Relaxed surfaces of CaIrO3 (Cmcm)

Miller indices refer to the conventional cell with roughly a = 3.1 Å, b = 9.9 Å, c = 7.3 Å. A slab's termination, or an adsorbate's site, needn't be the most stable one. Unless it was free, the lattice is the bulk crystal's, which may come from another functional.

A (010) slab with Cl added as an adsorbate (Ca16ClIr16O48), relaxed in RPBE with the first 52 atoms held:
81
Lattice="6.4579 0 0 0 14.8173 0 0 0 25.0209" pbc="T T F"
Ca 0 1.852 6.863
Ca 3.229 1.852 6.863
Ca 0 9.261 6.863
Ca 3.229 9.261 6.863
O 1.614 0.356 7.488
O 4.843 0.356 7.488
O 1.614 3.348 7.488
O 4.843 3.348 7.488
O 1.614 7.765 7.488
O 4.843 7.765 7.488
O 1.614 10.757 7.488
O 4.843 10.757 7.488
O 0 5.556 8.043
O 3.229 5.556 8.043
O 0 12.965 8.043
O 3.229 12.965 8.043
Ir 0 3.815 8.761
Ir 3.229 3.815 8.761
Ir 0 7.298 8.761
Ir 3.229 7.298 8.761
Ir 0 11.223 8.761
Ir 3.229 11.223 8.761
Ir 0 14.707 8.761
Ir 3.229 14.707 8.761
O 0 1.852 9.455
O 3.229 1.852 9.455
O 0 9.261 9.455
O 3.229 9.261 9.455
O 1.614 4.074 10.026
O 4.843 4.074 10.026
O 1.614 7.039 10.026
O 4.843 7.039 10.026
O 1.614 11.483 10.026
O 4.843 11.483 10.026
O 1.614 14.447 10.026
O 4.843 14.447 10.026
Ca 1.614 1.852 11.151
Ca 4.843 1.852 11.151
Ca 1.614 9.261 11.151
Ca 4.843 9.261 11.151
Ca 0 5.556 11.378
Ca 3.229 5.556 11.378
Ca 0 12.965 11.378
Ca 3.229 12.965 11.378
O 0 0.37 12.501
O 3.229 0.37 12.501
O 0 3.335 12.501
O 3.229 3.335 12.501
O 0 7.778 12.501
O 3.229 7.778 12.501
O 0 10.743 12.501
O 3.229 10.743 12.501
O 1.617 12.965 13.045
O 4.841 12.965 13.045
O 1.613 5.556 13.087
O 4.845 5.556 13.087
Ir 1.615 0.067 13.771
Ir 4.842 0.067 13.771
Ir 1.615 3.59 13.769
Ir 4.843 3.59 13.769
Ir 1.615 7.523 13.769
Ir 4.843 7.523 13.769
Ir 1.615 11.046 13.771
Ir 4.842 11.046 13.771
O 1.62 1.828 14.447
O 4.838 1.828 14.447
O 1.62 9.285 14.447
O 4.838 9.285 14.447
O 0 4.057 15.033
O 3.229 4.057 15.033
O 0 7.056 15.033
O 3.229 7.056 15.033
O 0 11.517 14.96
O 3.229 11.518 15.008
O 0 14.414 14.96
O 3.229 14.412 15.007
Ca 1.614 5.557 15.683
Ca 4.843 5.557 15.683
Ca 1.567 12.965 15.924
Ca 4.892 12.965 15.924
Cl 0.001 12.964 18.157

A (010) slab with Cl added as an adsorbate (Ca16ClIr16O48), relaxed in RPBE with the first 52 atoms held:
81
Lattice="6.4579 0 0 0 14.8173 0 0 0 25.0209" pbc="T T F"
Ca 0 1.852 6.863
Ca 3.229 1.852 6.863
Ca 0 9.261 6.863
Ca 3.229 9.261 6.863
O 1.614 0.356 7.488
O 4.843 0.356 7.488
O 1.614 3.348 7.488
O 4.843 3.348 7.488
O 1.614 7.765 7.488
O 4.843 7.765 7.488
O 1.614 10.757 7.488
O 4.843 10.757 7.488
O 0 5.556 8.043
O 3.229 5.556 8.043
O 0 12.965 8.043
O 3.229 12.965 8.043
Ir 0 3.815 8.761
Ir 3.229 3.815 8.761
Ir 0 7.298 8.761
Ir 3.229 7.298 8.761
Ir 0 11.223 8.761
Ir 3.229 11.223 8.761
Ir 0 14.707 8.761
Ir 3.229 14.707 8.761
O 0 1.852 9.455
O 3.229 1.852 9.455
O 0 9.261 9.455
O 3.229 9.261 9.455
O 1.614 4.074 10.026
O 4.843 4.074 10.026
O 1.614 7.039 10.026
O 4.843 7.039 10.026
O 1.614 11.483 10.026
O 4.843 11.483 10.026
O 1.614 14.447 10.026
O 4.843 14.447 10.026
Ca 1.614 1.852 11.151
Ca 4.843 1.852 11.151
Ca 1.614 9.261 11.151
Ca 4.843 9.261 11.151
Ca 0 5.556 11.378
Ca 3.229 5.556 11.378
Ca 0 12.965 11.378
Ca 3.229 12.965 11.378
O 0 0.37 12.501
O 3.229 0.37 12.501
O 0 3.335 12.501
O 3.229 3.335 12.501
O 0 7.778 12.501
O 3.229 7.778 12.501
O 0 10.743 12.501
O 3.229 10.743 12.501
O 1.614 12.965 13.048
O 4.843 12.965 13.047
O 1.614 5.556 13.086
O 4.843 5.556 13.085
Ir 1.614 0.069 13.771
Ir 4.843 0.07 13.77
Ir 1.614 3.592 13.769
Ir 4.843 3.593 13.768
Ir 1.614 7.521 13.769
Ir 4.843 7.52 13.768
Ir 1.614 11.044 13.771
Ir 4.843 11.043 13.77
O 1.614 1.83 14.447
O 4.843 1.831 14.445
O 1.614 9.283 14.447
O 4.843 9.282 14.445
O 0 4.061 15.03
O 3.229 4.061 15.03
O 0 7.052 15.03
O 3.229 7.052 15.03
O 3.242 11.516 14.987
O 6.445 11.516 14.987
O 3.242 14.415 14.987
O 6.445 14.415 14.987
Ca 1.614 5.556 15.692
Ca 4.843 5.557 15.692
Ca 1.614 12.965 15.905
Ca 4.843 12.965 15.902
Cl 1.614 12.965 18.456
